Relaxed surfaces of YPt7Sb2 (I4/mmm)

Miller indices refer to the conventional cell with roughly a = 4.1 Å, c = 23.0 Å. A slab's termination, or an adsorbate's site, needn't be the most stable one. Unless it was free, the lattice is the bulk crystal's, which may come from another functional.

A (001) slab (14 Pt, 4 Sb and 2 Y atoms), relaxed in RPBE with the first 11 atoms held:
20
Lattice="5.7868 0 0 0 5.7868 0 0 0 26.8477" pbc="T T F"
Sb 0 0 6.75
Pt 1.522 1.523 8.303
Pt 4.265 1.523 8.303
Pt 1.522 4.263 8.303
Pt 4.265 4.263 8.303
Sb 2.893 0 10.106
Sb 0 2.893 10.106
Pt 1.447 1.447 11.895
Pt 4.34 1.447 11.895
Pt 1.447 4.34 11.895
Pt 4.34 4.34 11.895
Pt 2.893 0 14.01
Pt 0 2.893 14.021
Y 0 0 14.073
Y 2.893 2.893 14.073
Pt 1.515 1.381 16.163
Pt 4.271 1.381 16.163
Pt 1.515 4.406 16.163
Pt 4.271 4.406 16.163
Sb 0 2.893 17.728

A (001) slab (14 Pt, 4 Sb and 2 Y atoms), relaxed in RPBE with the first 9 atoms held:
20
Lattice="5.7868 0 0 0 5.7868 0 0 0 26.8477" pbc="T T F"
Sb 0 2.893 6.637
Pt 1.514 1.382 8.206
Pt 4.273 1.382 8.206
Pt 1.514 4.405 8.206
Pt 4.273 4.405 8.206
Y 0 0 10.321
Pt 2.893 0 10.321
Pt 0 2.893 10.321
Y 2.893 2.893 10.321
Pt 1.439 1.441 12.472
Pt 4.348 1.441 12.472
Pt 1.439 4.346 12.472
Pt 4.348 4.346 12.472
Sb 2.893 0 14.276
Sb 0 2.893 14.291
Pt 1.522 1.522 16.085
Pt 4.264 1.522 16.085
Pt 1.522 4.265 16.085
Pt 4.264 4.265 16.085
Sb 0 0 17.639

A (001) slab with H added as an adsorbate (1 H, 28 Pt, 8 Sb and 4 Y atoms), relaxed in RPBE with the first 22 atoms held:
41
Lattice="5.7868 5.7868 0 -5.7868 5.7868 0 0 0 26.8477" pbc="T T F"
Sb 0 0 6.75
Sb 0 5.787 6.75
Pt -1.522 1.523 8.303
Pt 1.522 1.523 8.303
Pt -1.522 4.263 8.303
Pt 1.522 4.263 8.303
Pt -1.522 7.31 8.303
Pt 1.522 7.31 8.303
Pt -1.522 10.05 8.303
Pt 1.522 10.05 8.303
Sb 0 2.893 10.106
Sb -2.893 5.787 10.106
Sb 2.893 5.787 10.106
Sb 0 8.68 10.106
Pt -1.447 1.447 11.895
Pt 1.447 1.447 11.895
Pt -4.34 4.34 11.895
Pt -1.447 4.34 11.895
Pt 1.447 4.34 11.895
Pt 4.34 4.34 11.895
Pt -1.447 7.233 11.895
Pt 1.447 7.233 11.895
Pt 0.027 2.889 14.014
Pt -2.904 5.787 13.998
Pt 2.89 5.787 14.014
Pt 0.027 8.685 14.014
Y -2.874 2.889 14.067
Y -0.003 5.787 14.069
Y 5.778 5.787 14.086
Y -2.874 8.685 14.067
Pt -1.525 4.404 16.144
Pt 1.5 4.39 16.15
Pt -1.525 7.169 16.144
Pt 1.5 7.183 16.15
Pt -4.319 4.36 16.206
Pt 4.258 4.397 16.176
Pt -4.319 7.213 16.206
Pt 4.258 7.177 16.176
H -3.881 5.787 17.099
Sb -0.049 2.942 17.765
Sb -0.049 8.631 17.765

A (001) slab with H added as an adsorbate (1 H, 28 Pt, 8 Sb and 4 Y atoms), relaxed in RPBE with the first 18 atoms held:
41
Lattice="5.7868 5.7868 0 -5.7868 5.7868 0 0 0 26.8477" pbc="T T F"
Sb 0 2.893 6.637
Sb 0 8.68 6.637
Pt -4.273 4.405 8.206
Pt -1.514 4.405 8.206
Pt 1.514 4.405 8.206
Pt 4.273 4.405 8.206
Pt -4.273 7.169 8.206
Pt -1.514 7.169 8.206
Pt 1.514 7.169 8.206
Pt 4.273 7.169 8.206
Y 0 0 10.321
Y -2.893 2.893 10.321
Pt 0 2.893 10.321
Y 2.893 2.893 10.321
Pt -2.893 5.787 10.321
Y 0 5.787 10.321
Pt 2.893 5.787 10.321
Pt 0 8.68 10.321
Pt -1.439 1.442 12.48
Pt 1.437 1.44 12.466
Pt -1.439 4.345 12.48
Pt 1.437 4.347 12.466
Pt -1.437 7.227 12.466
Pt 1.439 7.229 12.48
Pt -1.437 10.134 12.466
Pt 1.439 10.131 12.48
Sb 0.019 2.893 14.285
Sb -2.893 5.805 14.264
Sb 2.893 5.768 14.264
Sb -0.019 8.68 14.285
Pt -4.288 4.29 16.101
Pt -1.499 4.29 16.101
Pt 1.512 4.277 16.1
Pt 4.275 4.277 16.1
Pt -4.275 7.297 16.1
Pt -1.512 7.297 16.1
Pt 1.499 7.284 16.101
Pt 4.288 7.284 16.101
H -2.893 2.893 16.378
Sb 0 0 17.697
Sb 0 5.787 17.697

A (001) slab with CO added as an adsorbate (1 C, 1 O, 28 Pt, 8 Sb and 4 Y atoms), relaxed in RPBE with the first 22 atoms held:
42
Lattice="5.7868 5.7868 0 -5.7868 5.7868 0 0 0 26.8477" pbc="T T F"
Sb 0 0 6.75
Sb 0 5.787 6.75
Pt -1.522 1.523 8.303
Pt 1.522 1.523 8.303
Pt -1.522 4.263 8.303
Pt 1.522 4.263 8.303
Pt -1.522 7.31 8.303
Pt 1.522 7.31 8.303
Pt -1.522 10.05 8.303
Pt 1.522 10.05 8.303
Sb 0 2.893 10.106
Sb -2.893 5.787 10.106
Sb 2.893 5.787 10.106
Sb 0 8.68 10.106
Pt -1.447 1.447 11.895
Pt 1.447 1.447 11.895
Pt -4.34 4.34 11.895
Pt -1.447 4.34 11.895
Pt 1.447 4.34 11.895
Pt 4.34 4.34 11.895
Pt -1.447 7.233 11.895
Pt 1.447 7.233 11.895
Pt -0.029 2.938 14.027
Pt -2.893 5.766 13.99
Pt 2.893 5.784 14.018
Pt 0.029 8.724 14.027
Y -0.012 0.024 14.054
Y 2.893 2.895 14.058
Y 0.012 5.811 14.054
Y 2.893 8.663 14.083
Pt -4.277 7.157 16.111
Pt -1.509 7.157 16.111
Pt 1.5 4.381 16.158
Pt 4.287 4.381 16.158
Pt 1.493 7.145 16.177
Pt 4.293 7.145 16.177
Pt -4.315 4.33 16.268
Pt -1.472 4.33 16.268
C -2.893 4.772 17.644
Sb 0.107 2.799 17.796
Sb -0.107 8.585 17.796
O -2.893 5.057 18.793

A (001) slab with CO added as an adsorbate (1 C, 1 O, 28 Pt, 8 Sb and 4 Y atoms), relaxed in RPBE with the first 22 atoms held:
42
Lattice="5.7868 5.7868 0 -5.7868 5.7868 0 0 0 26.8477" pbc="T T F"
Sb 0 0 6.75
Sb 0 5.787 6.75
Pt -1.522 1.523 8.303
Pt 1.522 1.523 8.303
Pt -1.522 4.263 8.303
Pt 1.522 4.263 8.303
Pt -1.522 7.31 8.303
Pt 1.522 7.31 8.303
Pt -1.522 10.05 8.303
Pt 1.522 10.05 8.303
Sb 0 2.893 10.106
Sb -2.893 5.787 10.106
Sb 2.893 5.787 10.106
Sb 0 8.68 10.106
Pt -1.447 1.447 11.895
Pt 1.447 1.447 11.895
Pt -4.34 4.34 11.895
Pt -1.447 4.34 11.895
Pt 1.447 4.34 11.895
Pt 4.34 4.34 11.895
Pt -1.447 7.233 11.895
Pt 1.447 7.233 11.895
Pt 0 2.893 14.03
Pt -2.893 5.787 13.956
Pt 2.893 5.787 14.019
Pt 0 8.68 14.03
Y 2.893 2.902 14.069
Y 0.011 5.787 14.065
Y 5.775 5.787 14.065
Y 2.893 8.671 14.069
Pt -4.283 4.4 16.194
Pt -1.504 4.4 16.194
Pt 1.502 4.393 16.165
Pt 4.285 4.393 16.165
Pt -4.283 7.174 16.194
Pt -1.504 7.174 16.194
Pt 1.502 7.18 16.165
Pt 4.285 7.18 16.165
C -2.893 5.787 17.284
Sb 0 2.893 17.776
Sb 0 8.68 17.776
O -2.893 5.787 18.493

A (001) slab (14 Pt, 4 Sb and 2 Y atoms), relaxed in r2SCAN with the first 10 atoms held:
20
Lattice="5.7007 0 0 0 5.7007 0 0 0 26.689" pbc="T T F"
Sb 2.85 0 11.294
Sb 0 2.85 11.294
Pt 1.425 1.425 13.056
Pt 4.276 1.425 13.056
Pt 1.425 4.276 13.056
Pt 4.276 4.276 13.056
Y 0 0 15.167
Pt 2.85 0 15.167
Pt 0 2.85 15.167
Y 2.85 2.85 15.167
Sb 0 0 7.993
Pt 1.498 1.499 9.53
Pt 4.203 1.499 9.53
Pt 1.498 4.201 9.53
Pt 4.203 4.201 9.53
Pt 1.492 1.362 17.258
Pt 4.209 1.362 17.258
Pt 1.492 4.339 17.258
Pt 4.209 4.339 17.258
Sb 0 2.85 18.81

A (001) slab (7 Pt, 2 Sb and 1 Y atoms), relaxed in r2SCAN with the first 4 atoms held:
10
Lattice="4.031 0 0 0 4.031 0 0 0 24.8667" pbc="T T F"
Pt 2.015 0 11.234
Pt 0 2.015 11.234
Pt 0 0 13.344
Y 2.015 2.015 13.344
Pt 2.015 0 7.762
Pt 0 2.015 7.762
Sb 0 0 9.422
Pt 2.015 0 15.47
Pt 0 2.015 15.47
Sb 0 0 17.182

A (118) slab (42 Pt, 12 Sb and 6 Y atoms), relaxed in r2SCAN:
60
Lattice="5.7007 0 0 2.8503 16.1152 0 0 0 27.3864" pbc="T T F"
Sb 2.851 7.63 7.913
Pt 4.376 9.763 8.249
Pt 7.026 9.763 8.249
Y 2.851 12.168 8.527
Pt 5.701 12.192 8.681
Sb 5.703 0.719 9.237
Pt 2.858 5.263 9.249
Pt 4.28 14.589 9.257
Pt 7.124 14.59 9.258
Pt 1.451 2.961 9.74
Pt 4.248 2.954 9.74
Sb 5.697 5.216 9.828
Pt 1.412 7.533 10.197
Pt 4.287 7.539 10.2
Pt 2.851 10.106 10.664
Y 5.702 10.108 10.696
Pt 4.24 12.555 11.213
Pt 7.162 12.555 11.213
Sb 5.701 14.739 11.475
Pt 1.408 0.863 11.578
Pt 4.294 0.86 11.578
Sb 2.851 3.205 11.976
Pt 1.413 5.516 12.177
Pt 4.287 5.516 12.178
Y 2.849 8.034 12.688
Pt 5.7 8.061 12.68
Pt 4.262 10.533 13.2
Pt 7.139 10.533 13.2
Sb 2.851 12.776 13.519
Pt 4.25 15.099 13.693
Pt 7.152 15.098 13.693
Sb 5.7 1.305 13.868
Pt 1.412 3.548 14.187
Pt 4.289 3.548 14.187
Pt 2.851 6.02 14.707
Y 5.702 6.047 14.698
Pt 4.264 8.565 15.208
Pt 7.138 8.566 15.209
Sb 5.7 10.876 15.411
Pt 4.257 13.221 15.808
Pt 7.143 13.218 15.808
Sb 5.701 15.457 15.912
Pt 1.389 1.526 16.173
Pt 4.311 1.526 16.174
Y 2.849 3.973 16.691
Pt 5.7 3.975 16.722
Pt 1.438 6.548 17.19
Pt 4.264 6.542 17.186
Sb 2.854 8.865 17.558
Pt 4.303 11.127 17.647
Pt 7.1 11.12 17.646
Pt 5.693 8.819 18.138
Sb 2.848 13.362 18.149
Pt 4.277 15.607 18.128
Pt 7.122 15.607 18.129
Pt 2.85 1.889 18.706
Y 5.7 1.913 18.859
Pt 1.525 4.318 19.137
Pt 4.175 4.318 19.137
Sb 5.7 6.451 19.474
